Relaxed structures: amorphous SiO2/HfO2 with an oxide layer of 50% Ga and 50% P

Each slab has the added oxide between SiO2 below and HfO2 above. Learned potentials melted, quenched and relaxed it. DFT then relaxed only its middle, for up to 12 steps.

A slab (Ga4Hf24O112P4Si24), relaxed in r2SCAN:
168
Lattice="10.5 0 0 0 10.5 0 0 0 29" pbc="T T F"
O 7.592 0.254 5.101
O 5.003 0.852 5.091
O 8.409 8.034 5.106
O 10.147 10.115 5.327
O 2.281 0.068 5.377
O 4.732 4.597 5.541
O 7.334 5.437 5.478
O 6.743 2.852 5.646
Si 8.635 9.6 5.628
Si 6.46 1.243 5.761
O 3.147 2.494 5.844
O 2.041 4.934 5.814
Si 3.574 0.929 5.889
O 9.927 5.965 5.911
Si 8.407 6.592 5.936
Si 6.264 4.363 6.096
Si 3.355 4.049 6.229
Si 0.918 10.482 6.275
Si 0.693 5.272 6.682
O 0.814 1.424 6.998
O 8.428 9.501 7.238
O 0.218 3.897 7.347
O 3.861 0.274 7.365
O 6.341 0.931 7.354
O 7.872 6.981 7.429
O 5.873 8.886 7.545
O 0.94 9.397 7.479
O 6.105 4.55 7.728
O 3.555 4.084 7.855
O 1.153 6.205 7.91
Si 7.405 8.448 7.933
Si 5.293 10.36 8.006
Si 0.314 2.493 8.088
O 9.287 2.164 8.481
Si 4.897 4.13 8.768
Si 1.187 9.268 9.11
O 1.402 2.566 9.213
O 4.857 2.629 9.335
Si 0.932 6.336 9.518
O 7.653 8.702 9.525
O 10.177 9.437 9.544
O 5.501 0.182 9.594
O 1.696 7.803 9.675
O 2.071 10.446 9.903
Si 8.779 2.011 10.044
O 4.818 5.111 10.047
O 7.236 2.46 10.108
O 9.926 6.563 10.13
Si 5.8 1.683 10.209
O 1.311 4.9 10.322
Si 8.837 9.43 10.389
Si 0.974 3.319 10.571
O 8.63 0.513 10.68
O 9.88 2.969 10.843
Si 1.975 0.706 11.361
O 1.888 2.339 11.518
Si 4.46 5.311 11.631
O 3.179 6.308 11.683
Si 9.634 7.002 11.689
O 9.084 8.53 11.713
O 5.383 1.656 11.753
O 0.8 10.486 12.208
O 5.813 5.949 12.31
O 3.262 0.297 12.409
O 3.987 4.02 12.444
O 8.49 6.131 12.401
O 0.567 6.819 12.445
Si 2.144 6.684 12.872
Si 4.619 1.085 13.035
Si 7.161 5.545 13.099
O 7.345 3.974 13.286
O 2.671 8.116 13.319
Ga 1.819 9.64 13.4
O 5.681 0.034 13.713
Ga 3.074 3.589 13.957
O 2.233 5.577 14.097
O 4.126 2.055 14.211
O 1.472 2.62 14.168
O 9.565 2.44 14.55
Ga 7.912 3.094 14.737
O 7.052 6.211 14.665
P 6.394 0.363 15.104
O 1.31 9.609 15.14
O 6.557 1.959 15.159
P 0.415 2.609 15.247
O 7.659 10.151 15.283
O 3.293 3.945 15.843
O 5.656 4.481 15.788
O 2.89 7.699 15.944
O 0.462 3.997 16.009
P 6.86 5.375 15.972
O 5.238 0.203 16.106
O 8.093 4.438 16.139
P 1.599 8.477 16.108
Hf 2.328 5.624 16.203
O 0.53 7.331 16.171
O 0.551 1.495 16.297
Ga 4.861 2.849 16.394
O 6.671 6.33 17.164
O 1.407 9.136 17.514
O 3.676 1.918 17.64
O 3.791 6.105 17.692
O 6.146 2.264 17.767
O 8.942 2.363 17.843
Hf 10.063 4.104 17.933
O 6.492 9.257 17.924
O 1.28 5.437 18.029
O 9.204 5.981 17.991
O 3.973 9.231 18.011
O 9.391 9.417 18.016
Hf 5.23 0.452 18.153
Hf 10.337 0.83 18.151
Hf 5.239 7.639 18.16
Hf 10.354 7.626 18.252
O 0.88 2.785 18.695
Hf 2.679 2.227 19.334
Hf 7.518 2.458 19.338
O 1.41 0.442 19.352
Hf 2.726 5.891 19.405
Hf 2.576 9.305 19.406
Hf 7.839 9.402 19.416
O 6.621 4.249 19.469
Hf 7.752 5.818 19.474
O 6.583 7.464 19.627
O 1.388 7.59 19.552
O 6.632 0.607 19.651
O 3.464 4.062 19.83
O 9.169 4.138 19.84
O 3.901 0.545 19.877
O 9.138 0.656 19.853
O 3.95 7.526 19.875
O 9.126 7.66 19.909
O 2.708 2.341 21.526
O 7.957 2.344 21.537
O 2.706 5.845 21.53
O 7.953 5.847 21.542
O 2.704 9.336 21.526
O 7.951 9.34 21.538
O 5.237 2.34 21.727
O 10.484 2.342 21.731
O 5.236 5.84 21.724
O 10.482 5.842 21.73
O 5.233 9.338 21.732
O 10.48 9.338 21.735
Hf 4.124 0.589 22.009
Hf 9.372 0.59 22.02
Hf 4.122 4.09 22.008
Hf 9.37 4.091 22.023
Hf 4.119 7.588 22.011
Hf 9.366 7.59 22.025
Hf 1.462 2.338 23.114
Hf 6.707 2.339 23.12
Hf 1.457 5.839 23.116
Hf 6.701 5.839 23.123
Hf 1.46 9.336 23.115
Hf 6.705 9.338 23.123
O 0.315 0.59 23.543
O 2.755 0.587 23.479
O 5.56 0.591 23.543
O 8.002 0.592 23.491
O 0.314 4.092 23.545
O 2.755 4.085 23.483
O 5.559 4.092 23.54
O 8.002 4.087 23.498
O 0.313 7.587 23.547
O 2.755 7.592 23.489
O 5.558 7.586 23.543
O 8.002 7.594 23.503

A slab (Ga4Hf24O112P4Si24), relaxed in r2SCAN:
168
Lattice="10.5 0 0 0 10.5 0 0 0 30" pbc="T T F"
O 1.678 7.81 5.417
O 2.26 10.498 5.65
O 1.025 2.388 5.86
O 1.518 5.007 5.915
O 9.948 6.637 5.883
O 4.038 8.484 6.069
O 7.526 5.428 6.188
Si 1.042 6.544 6.199
Si 2.509 8.99 6.175
Si 2.102 1.363 6.525
O 3.497 2.172 6.515
O 5.747 3.474 6.59
Si 0.705 3.779 6.635
O 9.637 4.157 6.608
O 5.216 6.1 6.55
O 5.687 0.768 6.675
Si 9.001 5.64 6.737
Si 6.244 4.941 7.036
Si 4.978 2.168 7.13
Si 4.938 7.596 7.078
O 6.199 8.6 7.35
O 2.074 9.091 7.728
O 1.365 6.654 7.798
Si 6.011 10.142 7.816
O 1.629 1.094 8.074
O 0.963 3.523 8.237
O 8.922 6.267 8.229
O 4.189 7.248 8.446
O 7.383 0.137 8.484
O 9.574 1.588 8.533
O 6.573 4.87 8.643
Si 1.471 7.997 8.723
O 4.911 2.234 8.773
O 4.709 10.22 8.842
Si 0.591 2.062 8.877
O 10.448 8.305 9.15
Si 8.236 1.189 9.352
Si 9.503 7.041 9.51
O 7.483 2.583 9.577
Si 4.613 1.004 9.812
Si 7.007 4.053 9.987
Si 3.836 7.266 10.027
O 2.326 7.828 10.071
O 10.371 5.956 10.381
O 8.334 7.689 10.435
O 0.654 2.099 10.488
O 3.961 5.753 10.489
O 8.592 0.43 10.71
O 3.279 1.103 10.718
O 5.792 0.801 10.914
O 8.185 4.728 10.853
O 5.774 3.942 11.012
O 4.65 8.148 11.13
O 3.255 3.557 11.511
Si 4.429 4.647 11.545
Si 9.555 5.21 11.58
Si 3.192 2.057 12.055
Si 0.364 2.375 12.066
Si 8.318 7.764 12.062
O 10.336 3.921 12.191
Si 8.634 0.337 12.308
Si 5.741 0.74 12.531
O 6.777 7.552 12.504
O 9.187 6.476 12.579
Si 5.321 8.206 12.59
O 8.795 9.234 12.625
O 9.83 1.325 12.75
O 1.77 1.982 12.806
O 7.274 0.964 12.993
O 4.501 1.697 12.993
O 4.59 5.192 13.032
O 5.361 9.756 13.101
O 4.529 7.649 13.92
O 1.918 6.729 14.42
O 7.816 5.642 14.896
Hf 4.156 5.709 14.879
O 0.061 4.888 15.058
O 6.893 8.006 15.297
P 1.287 5.579 15.43
O 2.57 4.709 15.542
Ga 1.633 8.201 15.502
P 7.981 6.983 15.636
Hf 5.003 8.724 15.623
O 5.419 4.459 15.709
O 9.293 7.743 15.694
O 3.078 9.313 15.877
O 0.567 9.63 15.888
O 5.86 0.097 16.009
Hf 7.078 4.415 16.536
O 4.543 7.013 16.521
O 7.051 2.277 16.728
O 1.174 6.591 16.664
O 7.679 6.398 17.045
P 5.988 1.201 17.053
O 1.557 1.651 17.227
Ga 9.905 8.93 17.172
Ga 1.927 10.307 17.228
O 4.639 1.847 17.354
O 1.453 4.126 17.996
O 9.086 10.158 18.342
O 6.386 0.503 18.425
P 1.359 2.662 18.386
O 6.339 4.928 18.397
O 0.986 9.133 18.358
O 9.634 7.57 18.508
O 3.298 10.007 18.527
O 9.46 5.082 18.626
O 6.292 7.765 18.69
O 2.722 6.93 18.844
Hf 0.832 6.167 18.871
Hf 4.643 6.549 18.929
Ga 8.133 1.016 19.126
O 10.489 2.374 19.072
Hf 7.985 6.543 19.102
Hf 4.046 1.268 19.266
O 2.418 2.347 19.465
O 7.95 2.731 19.653
Hf 2.498 8.797 20.103
Hf 9.899 9.092 20.141
Hf 9.669 3.87 20.209
O 5.156 2.438 20.273
Hf 6.268 3.926 20.261
O 4.468 7.98 20.334
Hf 6.239 9.108 20.264
O 0.828 7.626 20.419
O 0.784 5.024 20.534
O 4.808 5.323 20.489
O 8.048 7.967 20.498
O 7.973 10.476 20.645
O 7.994 5.156 20.687
O 1.031 10.236 20.688
O 4.651 10.434 20.671
O 2.769 3.956 22.323
O 6.272 3.956 22.324
O 9.772 3.957 22.326
O 2.771 9.206 22.312
O 6.269 9.208 22.312
O 9.772 9.211 22.31
O 2.77 1.232 22.506
O 6.271 1.232 22.51
O 9.771 1.237 22.508
O 2.771 6.48 22.517
O 6.272 6.48 22.516
O 9.772 6.483 22.506
Hf 1.02 0.117 22.794
Hf 4.519 0.116 22.792
Hf 8.021 0.119 22.793
Hf 1.02 5.365 22.807
Hf 4.521 5.366 22.808
Hf 8.022 5.365 22.808
Hf 2.771 2.698 23.902
Hf 6.271 2.698 23.904
Hf 9.771 2.699 23.906
Hf 2.771 7.954 23.899
Hf 6.272 7.955 23.898
Hf 9.772 7.953 23.893
O 1.021 1.549 24.325
O 4.519 1.549 24.323
O 8.021 1.549 24.326
O 1.022 3.991 24.279
O 4.52 3.991 24.277
O 8.02 3.991 24.28
O 1.016 6.804 24.328
O 4.521 6.804 24.331
O 8.025 6.805 24.328
O 1.02 9.244 24.265
O 4.519 9.245 24.266
O 8.018 9.244 24.262

A slab (Ga4Hf24O112P4Si24), relaxed in r2SCAN:
168
Lattice="10.5 0 0 0 10.5 0 0 0 30" pbc="T T F"
O 0.426 2.668 5.421
O 3.056 2.138 5.543
O 5.72 2.302 5.486
O 8.345 2.953 5.573
O 6.562 4.777 6.051
Si 6.883 3.196 6.181
Si 4.426 1.811 6.334
Si 9.728 3.36 6.281
Si 1.737 2.535 6.376
O 10.031 4.957 6.406
O 4.343 6.039 6.376
O 3.531 8.483 6.454
O 1.696 6.511 6.554
O 4.562 0.267 6.71
Si 3.181 6.99 6.956
O 1.871 3.975 7.145
Si 5.746 5.693 7.1
Si 0.891 5.282 7.246
O 1.403 1.349 7.453
O 6.633 6.939 7.588
Si 4.098 9.515 7.577
O 4.299 2.592 7.757
O 6.863 2.815 7.776
O 9.836 2.84 7.836
O 9.449 0.381 8.31
Si 0.095 1.511 8.408
O 5.412 4.876 8.461
O 5.341 8.984 8.466
Si 5.512 3.273 8.576
O 3.284 7.019 8.59
O 7.892 8.933 8.638
O 2.936 9.624 8.728
O 0.522 5.616 8.785
Si 6.588 8.017 8.792
Si 8.478 10.201 9.37
Si 2.907 8.232 9.628
O 0.652 1.403 9.932
O 7.298 0.603 10.064
O 5.313 2.985 10.147
O 1.417 7.853 10.097
Si 0.631 6.426 10.182
O 6.386 7.486 10.295
O 9.407 9.658 10.54
O 9.646 6.842 10.666
O 3.903 8.23 10.908
O 1.304 5.506 11.358
Si 5.429 8.147 11.447
Si 0.929 1.185 11.506
Si 6.84 0.484 11.642
Si 5.348 3.12 11.761
O 5.928 9.648 11.809
O 2.505 1.078 11.883
O 0.219 2.507 12.14
Si 9.33 9.877 12.127
O 6.124 1.786 12.208
O 5.999 4.505 12.235
Si 9.215 7.034 12.214
O 8.06 5.958 12.402
O 0.312 10.442 12.389
O 8.197 0.444 12.523
O 3.964 3.026 12.592
O 5.615 7.12 12.696
O 8.745 8.497 12.701
Si 1.178 5.786 12.974
Si 6.572 5.814 12.967
Si 3.122 1.797 13.218
O 10.483 6.855 13.181
O 2.493 6.413 13.591
Si 0.488 2.926 13.666
O 0.542 4.512 13.774
O 1.913 2.355 14.117
O 3.914 0.878 14.3
O 9.834 2.196 14.603
O 6.758 5.724 14.578
O 2.478 9.395 14.557
Ga 2.608 7.588 14.956
P 3.364 10.348 15.407
Ga 5.678 6.795 15.801
O 4.582 9.539 15.806
O 3.897 6.73 15.967
P 9.614 2.508 16.116
O 6.743 8.198 16.125
O 8.64 3.651 16.165
Ga 7.955 5.356 16.188
O 0.615 2.945 16.459
O 1.647 7.681 16.523
O 2.686 0.511 16.588
O 9.381 6.246 16.877
O 9.213 1.337 16.953
O 1.966 4.966 16.984
O 6.35 5.539 16.971
O 5.832 0.919 17.219
Ga 10.493 7.667 17.214
Hf 5.844 9.321 17.441
P 1.413 3.717 17.585
Hf 2.935 6.585 17.962
O 5.585 3.345 18.089
O 2.491 2.847 18.209
O 4.95 7.478 18.283
P 5.803 1.893 18.371
O 10.4 9.117 18.381
O 7.581 9.567 18.604
O 4.077 9.684 18.644
O 0.314 3.968 18.654
O 0.699 6.688 18.719
O 7.864 4.437 18.831
Hf 9.241 0.355 18.947
O 3.988 5.169 18.941
O 7.745 6.886 18.92
Hf 2.688 0.627 18.967
O 0.688 1.067 18.997
Hf 6.047 5.64 18.985
O 7.126 1.656 19.185
Hf 9.419 5.757 19.202
O 4.617 1.589 19.374
O 2.634 7.422 19.829
Hf 3.885 3.49 20.165
Hf 0.71 8.294 20.191
Hf 7.626 8.341 20.308
Hf 4.373 8.42 20.257
O 9.327 1.895 20.351
Hf 0.727 2.774 20.39
Hf 7.796 3.203 20.352
O 2.532 1.904 20.583
O 5.878 7.044 20.578
O 9.523 7.191 20.62
O 2.263 9.775 20.594
O 5.874 4.196 20.671
O 9.362 9.729 20.677
O 2.195 4.375 20.765
O 9.469 4.419 20.793
O 5.96 9.63 20.779
O 0.627 3.28 22.396
O 4.129 3.28 22.393
O 7.637 3.278 22.396
O 0.627 8.532 22.385
O 4.128 8.533 22.386
O 7.632 8.527 22.388
O 0.627 0.559 22.58
O 4.131 0.559 22.582
O 7.63 0.555 22.577
O 0.625 5.806 22.588
O 4.127 5.805 22.589
O 7.63 5.805 22.588
Hf 2.375 4.691 22.878
Hf 5.878 4.693 22.88
Hf 9.377 4.688 22.883
Hf 2.377 9.944 22.866
Hf 5.879 9.942 22.869
Hf 9.378 9.938 22.866
Hf 0.627 2.023 23.975
Hf 4.13 2.027 23.975
Hf 7.631 2.021 23.975
Hf 0.626 7.28 23.972
Hf 4.125 7.281 23.972
Hf 7.628 7.278 23.974
O 2.379 3.318 24.35
O 5.877 3.319 24.349
O 2.374 8.572 24.338
O 5.874 8.573 24.344
O 9.378 8.57 24.344
O 2.378 0.877 24.394
O 5.882 0.877 24.398
O 9.376 0.872 24.396
O 9.379 3.315 24.358
O 2.375 6.131 24.402
O 5.877 6.133 24.402
O 9.375 6.129 24.405

A slab (Ga4Hf24O112P4Si24), relaxed in r2SCAN:
168
Lattice="10.5 0 0 0 10.5 0 0 0 30" pbc="T T F"
O 8.34 2.939 5.4
O 9.342 5.638 5.639
O 2.795 9.296 5.83
O 4.373 0.968 5.988
O 0.444 3.66 5.998
O 0.24 7.899 5.963
Si 9.357 4.074 6.086
O 2.63 5.498 6.104
O 7.881 7.636 6.36
O 5.598 9.187 6.41
O 5.832 3.13 6.528
Si 9.432 7.019 6.507
Si 4.148 9.952 6.535
O 2.979 3.093 6.605
Si 1.805 4.212 6.73
O 5.072 6.774 6.697
Si 1.552 8.604 6.703
Si 4.413 2.364 6.836
Si 7.42 2.819 6.808
Si 6.339 7.835 6.974
Si 3.541 6.37 7.152
O 8.438 3.956 7.484
O 2.469 7.542 7.567
O 0.802 9.751 7.566
O 7.462 1.465 7.741
O 9.897 6.681 8.047
O 3.784 10.035 8.128
O 1.189 4.68 8.186
O 4.423 2.023 8.424
O 3.766 5.393 8.427
O 6.7 7.83 8.552
Si 0.62 0.262 8.805
O 9.77 1.144 8.792
O 1.883 1.278 8.806
Si 3.447 0.871 8.989
Si 0.252 5.694 9.047
Si 8.202 1.289 9.196
O 10.075 4.543 9.995
Si 4.333 5.406 9.976
O 5.931 5.819 10.031
O 7.835 2.629 10.076
Si 6.747 7.258 10.059
O 7.783 0.083 10.247
O 0.57 6.828 10.162
O 0.596 9.894 10.152
O 3.677 0.526 10.518
O 3.928 3.942 10.594
O 8.296 7.17 10.667
O 5.819 8.354 10.822
O 3.597 6.479 10.986
Si 9.861 7.047 11.275
Si 10.466 4.341 11.574
Si 7.925 2.933 11.662
Si 0.377 9.84 11.746
O 1.524 3.955 11.82
Si 7.949 0.057 11.903
Si 3.132 3.683 12.016
Si 3.277 0.529 12.074
O 9.478 3.162 12.07
O 10.368 8.345 12.062
O 9.539 0.156 12.211
O 9.983 5.747 12.248
Si 5.534 8.826 12.347
O 7.415 1.523 12.449
O 1.772 10.423 12.379
O 3.343 2.124 12.497
O 6.91 3.889 12.477
Si 3.752 6.453 12.623
O 7.031 9.467 12.686
O 4.427 10.004 12.651
O 3.789 4.846 12.991
O 5.018 7.428 13.049
O 2.447 7.123 13.318
Ga 6.769 2.826 13.969
O 0.302 7.474 14.497
P 1.735 6.889 14.731
O 5.396 2.133 14.847
O 8.242 2.779 14.983
O 9.117 5.095 15.115
O 1.775 5.486 15.172
O 0.109 3.039 15.632
Ga 9.554 6.777 15.635
O 3.093 2.397 15.683
P 9.221 3.689 15.744
O 2.386 7.91 15.714
O 8.18 8.025 15.886
P 4.541 2.193 16.139
O 1.524 0.199 16.651
O 7.034 10.11 16.694
Hf 1.448 2.082 16.831
O 4.624 0.876 16.909
P 8.195 9.158 16.924
O 9.502 9.995 16.937
O 4.949 3.37 17.03
Hf 1.267 8.825 17.128
O 8.838 3.763 17.197
O 10.392 7.261 17.191
O 5.029 8.335 17.751
Ga 5.527 10.039 17.793
O 8.111 8.631 18.418
O 0.161 1.965 18.51
O 2.608 2.5 18.477
O 2.565 8.572 18.618
O 2.898 5.566 18.802
Hf 4.114 3.862 18.875
O 0.17 5.307 18.898
O 8.229 5.588 18.932
O 8.204 1.887 18.975
O 0.14 9.034 18.986
Hf 9.539 0.304 19.082
O 5.389 5.442 19.134
Hf 9.66 7.088 19.131
Hf 4.213 7.213 19.106
Hf 9.346 3.736 19.18
O 6.033 10.428 19.576
O 5.367 2.798 19.917
Hf 1.699 1.973 20.316
Hf 1.58 5.387 20.348
Hf 6.844 1.716 20.369
Hf 6.919 5.748 20.361
O 5.802 7.556 20.375
Hf 1.668 9.052 20.411
O 0.408 0.388 20.533
Ga 6.994 8.973 20.489
O 0.396 3.561 20.596
O 0.54 7.174 20.596
O 2.896 0.241 20.796
O 2.992 3.747 20.775
O 7.983 3.768 20.77
O 3.055 7.334 20.84
O 8.268 7.373 20.785
O 8.261 10.489 20.765
O 1.814 1.986 22.471
O 7.065 1.986 22.461
O 1.815 5.485 22.472
O 7.066 5.485 22.461
O 1.814 8.988 22.472
O 7.065 8.987 22.462
O 4.34 1.981 22.666
O 9.592 1.983 22.661
O 4.34 5.481 22.664
O 9.593 5.483 22.659
O 4.34 8.982 22.666
O 9.591 8.981 22.663
Hf 8.479 0.232 22.946
Hf 8.479 3.732 22.946
Hf 8.479 7.231 22.945
Hf 3.227 0.232 22.958
Hf 3.227 3.731 22.957
Hf 3.228 7.231 22.956
Hf 5.816 1.981 24.048
Hf 5.816 5.48 24.047
Hf 5.816 8.98 24.048
Hf 0.562 1.981 24.054
Hf 0.561 5.481 24.053
Hf 0.562 8.981 24.054
O 1.856 0.235 24.43
O 7.109 0.234 24.418
O 1.856 3.732 24.429
O 7.108 3.733 24.416
O 1.857 7.234 24.428
O 7.108 7.233 24.416
O 4.669 0.231 24.479
O 9.915 0.232 24.474
O 4.669 3.731 24.479
O 9.915 3.733 24.475
O 4.668 7.23 24.479
O 9.914 7.23 24.476

A slab (Ga4Hf24O112P4Si24), relaxed in r2SCAN:
168
Lattice="10.5 0 0 0 10.5 0 0 0 30" pbc="T T F"
O 6.88 1.986 5.5
O 9.453 3.037 5.489
O 0.9 5.006 5.593
O 8.8 5.603 5.714
O 7.811 8.13 5.735
O 8.746 0.333 5.873
O 3.539 5.602 5.891
O 6.226 5.941 5.993
Si 8.409 1.913 6.076
Si 9.922 4.499 6.109
O 1.839 7.519 6.104
O 4.389 0.881 6.152
O 4.967 3.49 6.199
Si 7.684 6.596 6.336
Si 5.539 1.998 6.423
Si 2.026 5.938 6.357
O 10.185 8.838 6.422
O 2.057 10.131 6.404
Si 4.941 5.082 6.509
Si 8.664 9.329 6.483
Si 1.22 8.806 6.846
Si 3.386 0.126 7.194
O 8.416 2.32 7.647
O 10.035 4.465 7.738
O 3.985 9.291 7.879
O 5.978 1.661 7.968
O 1.813 5.718 7.958
O 7.998 6.759 7.951
O 8.048 9.364 8.003
O 4.933 5.23 8.113
O 3.024 1.074 8.437
O 1.68 3.224 8.536
O 1.264 8.725 8.468
Si 0.859 4.606 8.652
O 5.887 7.891 8.662
Si 7.259 2.281 8.762
Si 7.469 8.053 8.803
Si 4.512 8.521 9.181
Si 2.783 2.367 9.35
O 6.756 3.726 9.335
Si 5.263 4.369 9.439
O 4.141 3.211 9.612
O 3.588 7.261 9.626
O 7.622 1.329 9.979
Si 1.104 8.668 10.096
O 0.416 4.798 10.202
O 7.838 8.244 10.338
O 10.197 9.373 10.463
O 4.778 9.463 10.489
O 5.19 5.42 10.692
O 0.89 7.202 10.74
O 10.083 1.69 10.779
O 2.219 1.879 10.779
Si 3.918 6.383 10.973
O 2.311 9.314 10.989
Si 8.581 1.39 11.254
O 2.696 5.388 11.328
Si 1.118 5.733 11.317
Si 8.871 9.006 11.319
Si 0.916 1.747 11.717
Si 3.768 9.127 11.725
O 8.4 10.439 11.962
O 4.024 7.54 12.119
O 8.087 2.647 12.17
O 8.987 7.949 12.511
O 0.967 0.434 12.624
O 0.733 3.014 12.655
O 0.599 5.641 12.882
O 4.104 9.982 13.051
O 8.573 4.806 13.418
P 7.843 3.479 13.46
O 6.322 3.563 13.609
Hf 9.595 6.769 13.881
Ga 1.083 4.073 13.977
O 0.465 8.365 14.208
Ga 0.614 10.215 14.169
O 3.869 1.795 14.303
O 2.81 4.508 14.311
Si 3.791 0.193 14.498
O 8.383 2.595 14.605
Ga 5.147 2.99 14.918
O 2.369 9.933 14.923
O 3.426 6.809 15.064
O 8.234 6.858 15.253
P 3.48 5.303 15.434
O 10.154 0.19 15.6
O 4.873 4.749 15.568
Hf 1.9 7.947 15.611
O 0.442 3.637 15.656
O 0.376 6.515 15.841
O 4.727 10.367 15.822
Ga 9.163 3.107 16.141
O 5.681 2.231 16.499
O 2.687 5.178 16.759
Si 4.753 1.007 17.03
O 9.166 4.669 17.104
Hf 8.851 6.707 17.062
O 8.52 1.839 17.306
Hf 9.287 10.49 17.295
O 3.228 1.432 17.407
Hf 0.786 4.885 17.352
O 2.379 8.514 17.416
O 8.378 8.671 17.393
O 5.565 0.572 18.416
O 0.018 6.524 18.367
O 0.259 0.22 18.621
O 7.392 6.452 18.598
O 4.621 8.116 18.605
O 0.951 3.339 18.663
O 6.854 3.974 18.848
P 3.164 8.424 18.794
Hf 2.032 1.444 19.009
Hf 7.178 1.971 19.055
O 8.075 10.485 19.157
Hf 7.217 8.556 19.302
O 3.059 9.888 19.404
P 7.321 5.209 19.629
O 2.316 7.456 19.614
O 8.789 4.978 20.048
O 8.849 2.144 20.154
O 8.96 8.328 20.157
O 3.421 1.774 20.26
Hf 0.311 7.242 20.307
Hf 10.272 3.596 20.447
Hf 9.803 0.073 20.478
Hf 4.737 0.321 20.457
O 6.188 1.696 20.746
O 0.754 1.74 20.788
O 0.806 5.355 20.848
O 6.442 5.623 20.751
O 6.121 9.201 20.763
O 0.736 9.145 20.884
O 4.902 0.19 22.508
O 10.151 0.188 22.505
O 4.901 3.688 22.509
O 10.15 3.683 22.5
O 4.901 7.188 22.508
O 10.148 7.187 22.5
O 2.181 0.187 22.699
O 7.431 0.193 22.703
O 2.181 3.689 22.696
O 7.429 3.69 22.702
O 2.18 7.188 22.7
O 7.43 7.191 22.708
Hf 1.066 1.937 22.981
Hf 6.315 1.941 22.991
Hf 1.068 5.436 22.982
Hf 6.318 5.44 22.992
Hf 1.068 8.938 22.984
Hf 6.318 8.942 22.991
Hf 3.653 0.188 24.091
Hf 8.905 0.19 24.091
Hf 3.651 3.688 24.091
Hf 8.905 3.688 24.089
Hf 3.654 7.187 24.092
Hf 8.908 7.188 24.092
O 2.508 1.94 24.507
O 4.951 1.938 24.468
O 7.76 1.941 24.516
O 10.203 1.939 24.461
O 2.509 5.437 24.513
O 4.952 5.439 24.467
O 7.762 5.439 24.518
O 10.204 5.436 24.457
O 2.509 8.939 24.514
O 4.952 8.937 24.464
O 7.762 8.944 24.518
O 10.204 8.933 24.46
